Relaxed crystal structures

MnAlB4 (P6/mmm), relaxed in r2SCAN:
{"group": "P6/mmm", "cell": {"a": 2.992, "c": 6.472}, "sites": [["Mn", "1a", 0, 0, 0], ["Al", "1b", 0, 0, 0.5], ["B", "4h", "1/3", "2/3", 0.2554]]}

FeAlB4 (P6/mmm), relaxed in r2SCAN:
{"group": "P6/mmm", "cell": {"a": 2.967, "c": 6.444}, "sites": [["Fe", "1a", 0, 0, 0], ["Al", "1b", 0, 0, 0.5], ["B", "4h", "1/3", "2/3", 0.2527]]}

Li2Mn3Al3B16 (P6/mmm), relaxed in r2SCAN:
{"group": "P6/mmm", "cell": {"a": 5.98, "c": 6.418}, "sites": [["Mn", "3f", 0.5, 0, 0], ["Li", "1a", 0, 0, 0], ["Li", "1b", 0, 0, 0.5], ["Al", "3g", 0.5, 0, 0.5], ["B", "4h", "1/3", "2/3", 0.2507], ["B", "12o", 0.1672, 0.3344, 0.2507]]}

MnIr6AlB (F-43m), relaxed in r2SCAN:
{"group": "F-43m", "cell": {"a": 7.876}, "sites": [["Mn", "4a", 0, 0, 0], ["Al", "4b", 0.5, 0.5, 0.5], ["B", "4c", 0.25, 0.25, 0.25], ["Ir", "24g", 0.5092, 0.25, 0.25]]}

MnRu4AlB2 (P-6m2), relaxed in r2SCAN:
{"group": "P-6m2", "cell": {"a": 2.809, "c": 14.076}, "sites": [["Mn", "1a", 0, 0, 0], ["Al", "1b", 0, 0, 0.5], ["Ru", "2h", "1/3", "2/3", 0.1514], ["Ru", "2h", "1/3", "2/3", 0.3562], ["B", "2i", "2/3", "1/3", 0.2532]]}

Re4MnAlB2 (P-6m2), relaxed in r2SCAN:
{"group": "P-6m2", "cell": {"a": 2.852, "c": 14.27}, "sites": [["Mn", "1a", 0, 0, 0], ["Al", "1b", 0, 0, 0.5], ["Re", "2h", "1/3", "2/3", 0.1485], ["Re", "2h", "1/3", "2/3", 0.3521], ["B", "2i", "2/3", "1/3", 0.2515]]}

MnPd4AlB2 (P-3m1), relaxed in r2SCAN:
{"group": "P-3m1", "cell": {"a": 3.022, "c": 13.513}, "sites": [["Mn", "1a", 0, 0, 0], ["Al", "1b", 0, 0, 0.5], ["Pd", "2d", "1/3", "2/3", 0.1613], ["Pd", "2d", "2/3", "1/3", 0.3465], ["B", "2c", 0, 0, 0.2505]]}

MnCu3AlB (Aem2), relaxed in r2SCAN:
{"group": "Aem2", "cell": {"a": 4.028, "b": 3.323, "c": 22.255}, "sites": [["Mn", "4c", 0.2416, 0.25, 0], ["Cu", "4c", 0.2506, 0.25, 0.2421], ["Cu", "4c", 0.254, 0.25, 0.4115], ["Cu", "4c", 0.2598, 0.25, 0.5871], ["Al", "4c", 0.2516, 0.25, 0.8266], ["B", "4a", 0, 0, 0.1632]]}

Cu4AlB (Aem2), no spin, relaxed in r2SCAN:
{"group": "Aem2", "cell": {"a": 3.934, "b": 3.306, "c": 21.879}, "sites": [["Cu", "4c", 0.254, 0.25, 0], ["Cu", "4c", 0.2507, 0.25, 0.2427], ["Cu", "4c", 0.2478, 0.25, 0.4152], ["Cu", "4c", 0.2554, 0.25, 0.5837], ["Al", "4c", 0.251, 0.25, 0.8291], ["B", "4a", 0, 0, 0.1618]]}
